Relaxed structures: In0.375Ga0.625As0.625P0.375/In0.5625Al0.4375P on GaAs(001)

Each layer is strained to the substrate's lattice, and an alloy is one quasirandom cell.

A superlattice of the two layers (Al11As14Ga15In22P34), relaxed in r2SCAN:
96
Lattice="7.9917 0 0 0 7.9917 0 0 0 34.6557" pbc="T T T"
Ga 0.078 4.006 0.666
Ga 3.942 4.012 0.655
In 0.037 7.986 0.71
Ga 3.97 7.981 0.704
As 5.998 4.015 1.958
P 5.882 7.99 2.045
P 2.024 3.994 2.091
P 2.124 0.012 2.197
Ga 2.079 2.035 3.515
Ga 2.055 5.968 3.478
In 5.913 1.995 3.56
In 5.951 6.015 3.569
As 0.106 1.982 4.94
As 0.125 6.02 4.951
P 3.883 2.089 5.068
As 3.88 5.909 5.107
Ga 3.942 3.938 6.539
In 0.022 3.998 6.547
In 0.079 0.007 6.61
In 3.922 0.058 6.595
As 2.087 3.982 8.105
As 5.884 3.978 8.051
P 2.001 0.021 8.221
As 5.996 0.014 8.177
Ga 1.983 1.985 9.523
Ga 2.031 6.017 9.476
Ga 5.95 5.955 9.523
Ga 6.008 2.036 9.567
P 0.032 2.085 10.857
As 0.026 5.904 10.862
As 3.962 1.986 10.957
As 3.96 6.007 10.969
Ga 0.106 3.941 12.31
In 0.039 0.047 12.372
Ga 3.955 0.009 12.404
Ga 3.917 3.988 12.351
As 6.011 3.965 13.591
P 5.886 0.035 13.711
P 2.012 3.975 13.792
P 2.107 0.017 13.89
Ga 2.08 2.02 15.229
Ga 2.041 5.97 15.159
In 5.967 6 15.163
In 5.908 2.001 15.268
As 0.101 1.971 16.65
As 0.095 6.017 16.61
As 3.914 5.885 16.727
P 3.883 2.091 16.783
In 3.966 0.01 18.248
In 0.01 4.009 18.223
Al 3.966 3.965 18.228
In 0.026 7.973 18.299
P 5.889 3.981 19.653
P 2.091 4.08 19.654
P 5.978 0.004 19.816
P 2.01 7.902 19.836
Al 5.968 5.938 21.05
Al 5.976 2.044 21.076
Al 2.017 5.932 21.11
In 2.009 2.054 21.169
P 4.011 5.881 22.416
P 7.971 5.871 22.378
P 4.131 2.096 22.544
P 7.854 2.102 22.518
Al 4.036 4.028 23.895
Al 7.949 4.029 23.883
In 4.038 7.947 23.892
In 7.942 7.943 23.886
P 1.997 4.001 25.144
P 5.994 4.114 25.271
P 2.001 0.002 25.353
P 5.982 7.885 25.483
In 2.019 2.063 26.798
In 5.98 2.061 26.795
In 2.017 5.936 26.798
Al 5.982 5.939 26.794
P 7.879 5.961 28.176
P 7.991 2.018 28.3
P 4.118 5.871 28.252
P 4.005 2.111 28.377
Al 4.039 4.033 29.75
In 4.052 7.949 29.733
In 7.937 7.946 29.741
In 7.943 4.032 29.797
P 2.115 4.125 31.113
P 2 7.867 31.191
P 5.868 4.004 31.281
P 5.993 7.99 31.378
In 2.037 2.019 32.521
Al 5.96 2.03 32.643
Al 2.031 5.973 32.578
Al 5.965 5.968 32.652
P 7.941 2.099 33.944
P 0.037 5.898 33.888
P 4.048 1.989 34.049
P 3.962 6.007 33.982
